Relaxed structures from a DFT study of cleavage through a sheet of interstitial Cu in the (111) plane of Si (Fd-3m); 1.95 Cu per nm² or 1 per 4 primitive cells of the plane, neutral cell, cut between atomic planes 2.36 Å apart

They can include metastable forms, forms that only their symmetry keeps from distorting, and reference structures, such as a clean host or a free molecule. Many lattices were held, and may come from another functional. Learned potentials proposed many of the starting structures, and made any amorphous part.

A slab (1 Cu and 48 Si atoms), relaxed in r2SCAN with the first 16 atoms held:
49
Lattice="7.6933 0 0 3.8467 6.6626 0 0 0 29" pbc="T T F"
Si 3.844 0 12.532
Si 7.691 0 12.532
Si 5.768 3.331 12.532
Si 9.614 3.331 12.532
Si 1.921 1.11 13.317
Si 5.768 1.11 13.317
Si 3.844 4.442 13.317
Si 7.691 4.442 13.317
Si 1.921 1.11 15.672
Si 5.768 1.11 15.672
Si 3.844 4.442 15.672
Si 7.691 4.442 15.672
Si 3.844 2.221 16.458
Si 7.691 2.221 16.458
Si 5.768 5.552 16.458
Si 9.614 5.552 16.458
Si 3.844 1.14 5.855
Si 7.691 1.14 5.855
Si 1.921 0.013 6.338
Si 5.768 0.014 6.336
Si 5.768 4.498 7.117
Si 9.614 4.502 7.119
Si 3.843 3.112 7.169
Si 7.692 3.112 7.169
Si 5.768 5.483 9.331
Si 9.614 5.483 9.337
Si 3.845 2.283 9.404
Si 7.69 2.283 9.404
Si 3.846 6.652 10.078
Si 7.689 6.652 10.078
Si 1.921 3.318 10.249
Si 5.768 3.321 10.249
Si 3.872 2.205 18.803
Si 7.663 2.205 18.803
Si 9.614 5.586 18.802
Si 5.768 5.554 18.858
Si 9.614 3.333 19.399
Si 3.848 0.003 19.664
Si 7.688 0.003 19.664
Si 5.768 3.329 19.661
Si 9.614 3.334 21.653
Si 5.768 3.418 22.09
Si 3.921 6.617 22.095
Si 7.615 6.617 22.095
Si 5.768 1.109 22.247
Si 1.921 1.266 22.833
Si 3.712 4.363 22.837
Si 7.824 4.363 22.837
Cu 9.614 3.332 24.018

A slab (1 Cu and 48 Si atoms), relaxed in r2SCAN with the first 16 atoms held:
49
Lattice="7.6933 0 0 3.8467 6.6626 0 0 0 29" pbc="T T F"
Si 0 0 12.532
Si 3.847 0 12.532
Si 1.923 3.331 12.532
Si 5.77 3.331 12.532
Si 1.923 1.11 13.317
Si 5.77 1.11 13.317
Si 3.847 4.442 13.317
Si 7.693 4.442 13.317
Si 1.923 1.11 15.672
Si 5.77 1.11 15.672
Si 3.847 4.442 15.672
Si 7.693 4.442 15.672
Si 3.847 2.221 16.458
Si 7.693 2.221 16.458
Si 5.77 5.552 16.458
Si 9.617 5.552 16.458
Si 3.847 1.145 5.86
Si 7.693 1.145 5.857
Si 1.923 0.016 6.332
Si 5.771 0.016 6.332
Si 5.77 4.505 7.121
Si 9.617 4.505 7.121
Si 3.847 3.118 7.171
Si 7.693 3.118 7.169
Si 5.77 5.483 9.338
Si 9.617 5.483 9.338
Si 3.847 2.284 9.405
Si 7.693 2.283 9.401
Si 3.847 6.653 10.077
Si 7.693 6.653 10.078
Si 1.922 3.318 10.249
Si 5.772 3.318 10.249
Si 3.847 2.222 18.799
Si 7.693 2.187 18.822
Si 5.741 5.572 18.822
Si 9.646 5.572 18.822
Si 5.786 3.343 19.537
Si 9.601 3.343 19.537
Si 7.693 6.647 19.545
Si 0 -0.001 19.755
Si 3.847 0.076 21.907
Si 1.977 3.299 21.895
Si 5.717 3.299 21.895
Si 7.693 4.45 22.133
Si 0 0.001 22.211
Si 1.974 1.147 22.839
Si 5.72 1.147 22.839
Si 3.847 4.374 22.825
Cu 3.847 2.216 23.88

A slab (1 Cu and 48 Si atoms), relaxed in r2SCAN with the first 16 atoms held:
49
Lattice="7.6933 0 0 3.8467 6.6626 0 0 0 29" pbc="T T F"
Si 0 0 12.532
Si 3.847 0 12.532
Si 1.923 3.331 12.532
Si 5.77 3.331 12.532
Si 1.923 1.11 13.317
Si 5.77 1.11 13.317
Si 3.847 4.442 13.317
Si 7.693 4.442 13.317
Si 1.923 1.11 15.672
Si 5.77 1.11 15.672
Si 3.847 4.442 15.672
Si 7.693 4.442 15.672
Si 3.847 2.221 16.458
Si 7.693 2.221 16.458
Si 5.77 5.552 16.458
Si 9.617 5.552 16.458
Si 3.847 1.159 5.841
Si 7.693 1.159 5.84
Si 1.923 0.042 6.339
Si 5.77 0.042 6.339
Si 5.77 4.521 7.121
Si 9.617 4.521 7.121
Si 3.847 3.125 7.167
Si 7.693 3.125 7.167
Si 5.77 5.481 9.339
Si 9.617 5.481 9.339
Si 3.847 2.287 9.4
Si 7.693 2.287 9.402
Si 3.847 6.655 10.076
Si 7.693 6.655 10.076
Si 1.924 3.319 10.251
Si 5.77 3.319 10.251
Si 5.764 5.554 18.748
Si 9.623 5.554 18.748
Si 3.847 2.212 18.899
Si 7.693 2.21 18.905
Si 5.767 3.384 19.61
Si 9.62 3.384 19.61
Si 3.847 6.581 19.628
Si 7.693 6.575 19.63
Si 5.747 4.171 21.837
Si 9.64 4.171 21.837
Si 7.693 5.493 21.857
Si 3.847 5.621 21.85
Si 3.847 1.07 22.32
Si 7.693 1.045 22.913
Si 1.957 2.198 23.153
Si 5.737 2.198 23.153
Cu 3.847 2.123 24.45

A slab (1 Cu and 48 Si atoms, net moment 0.9 μB), relaxed in r2SCAN with the first 16 atoms held:
49
Lattice="7.6933 0 0 3.8467 6.6626 0 0 0 29" pbc="T T F"
Si 0 0 12.532
Si 3.847 0 12.532
Si 1.924 3.331 12.532
Si 5.77 3.331 12.532
Si 1.924 1.11 13.317
Si 5.77 1.11 13.317
Si 3.847 4.442 13.317
Si 7.694 4.442 13.317
Si 1.924 1.11 15.672
Si 5.77 1.11 15.672
Si 3.847 4.442 15.672
Si 7.694 4.442 15.672
Si 3.847 2.221 16.458
Si 7.694 2.221 16.458
Si 5.77 5.552 16.458
Si 9.617 5.552 16.458
Si 3.847 1.14 5.854
Si 7.694 1.14 5.852
Si 1.923 0.014 6.339
Si 5.771 0.014 6.339
Si 5.77 4.5 7.119
Si 9.617 4.5 7.119
Si 3.847 3.111 7.171
Si 7.694 3.111 7.169
Si 5.77 5.483 9.335
Si 9.617 5.483 9.335
Si 3.847 2.283 9.406
Si 7.694 2.283 9.403
Si 3.847 6.653 10.077
Si 7.694 6.652 10.078
Si 1.923 3.319 10.25
Si 5.771 3.319 10.25
Si 3.847 2.227 18.803
Si 7.694 2.18 18.818
Si 5.748 5.575 18.821
Si 9.639 5.575 18.821
Si 5.791 3.345 19.529
Si 9.596 3.345 19.529
Si 7.694 6.657 19.561
Si 3.847 6.65 19.743
Si 3.847 0.113 21.934
Si 1.933 3.262 21.889
Si 5.761 3.262 21.889
Si 7.694 4.485 22.142
Si 3.847 6.633 22.191
Si 3.847 4.314 22.73
Si 1.939 1.134 22.874
Si 5.755 1.134 22.874
Cu 3.847 2.02 23.905

A periodic cell of the crystal with a sheet of the guest (CuSi48), relaxed in r2SCAN with its height free:
{"group": "P3m1", "cell": {"a": 7.693, "c": 18.903}, "sites": [["Cu", "1a", 0, 0, 0.094], ["Si", "1a", 0, 0, 0.2689], ["Si", "1a", 0, 0, 0.3946], ["Si", "1a", 0, 0, 0.7717], ["Si", "1a", 0, 0, 0.897], ["Si", "1b", "1/3", "2/3", 0.1093], ["Si", "1b", "1/3", "2/3", 0.2332], ["Si", "1b", "1/3", "2/3", 0.6029], ["Si", "1b", "1/3", "2/3", 0.7275], ["Si", "1c", "2/3", "1/3", 0.0557], ["Si", "1c", "2/3", "1/3", 0.4389], ["Si", "1c", "2/3", "1/3", 0.5635], ["Si", "1c", "2/3", "1/3", 0.9322], ["Si", "3d", 0.0008, 0.5004, 0.7695], ["Si", "3d", 0.0022, 0.5011, 0.8939], ["Si", "3d", 0.1661, 0.3322, 0.4376], ["Si", "3d", 0.1662, 0.3324, 0.5622], ["Si", "3d", 0.1677, 0.3353, 0.9369], ["Si", "3d", 0.1717, 0.3434, 0.0615], ["Si", "3d", 0.3325, 0.1662, 0.729], ["Si", "3d", 0.3327, 0.1663, 0.6043], ["Si", "3d", 0.3368, 0.1684, 0.2298], ["Si", "3d", 0.3469, 0.1735, 0.105], ["Si", "3d", 0.5002, 0.0004, 0.3971], ["Si", "3d", 0.5006, 0.0012, 0.2727]]}

A periodic cell of the crystal with a sheet of the guest (1 Cu and 48 Si atoms), relaxed in r2SCAN with its height free:
49
Lattice="7.6933 0 0 3.8467 6.6626 0 0 0 18.8726" pbc="T T T"
Si 1.936 1.095 1.192
Si 5.782 1.107 1.195
Si 3.872 4.419 1.192
Si 7.694 4.42 1.194
Si 3.854 2.203 1.981
Si 7.71 2.203 1.98
Si 5.782 5.543 1.98
Si 9.629 5.537 2.031
Si 3.861 2.206 4.337
Si 7.704 2.206 4.337
Si 5.782 5.535 4.337
Si 9.63 5.535 4.389
Si 1.935 3.305 5.133
Si 5.782 3.316 5.125
Si 3.868 6.652 5.133
Si 7.697 6.652 5.132
Si 1.936 3.314 7.488
Si 5.783 3.315 7.483
Si 3.86 6.647 7.488
Si 7.705 6.646 7.487
Si 1.936 1.093 8.271
Si 5.782 1.095 8.27
Si 3.86 4.425 8.27
Si 7.706 4.425 8.27
Si 1.938 1.093 10.623
Si 5.784 1.093 10.627
Si 3.86 4.425 10.627
Si 7.707 4.424 10.627
Si 3.859 2.202 11.408
Si 7.709 2.202 11.408
Si 5.784 5.536 11.409
Si 9.63 5.535 11.411
Si 3.855 2.2 13.764
Si 7.715 2.2 13.763
Si 5.784 5.54 13.764
Si 9.63 5.535 13.768
Si 5.785 3.312 14.506
Si 1.938 3.316 14.552
Si 3.86 6.644 14.551
Si 7.708 6.644 14.552
Si 5.79 3.305 16.849
Si 1.94 3.303 16.909
Si 3.873 6.648 16.908
Si 7.694 6.651 16.908
Si 1.936 1.094 17.713
Si 5.784 1.125 17.685
Si 3.905 4.399 17.68
Si 7.671 4.404 17.683
Cu 9.639 5.517 18.488
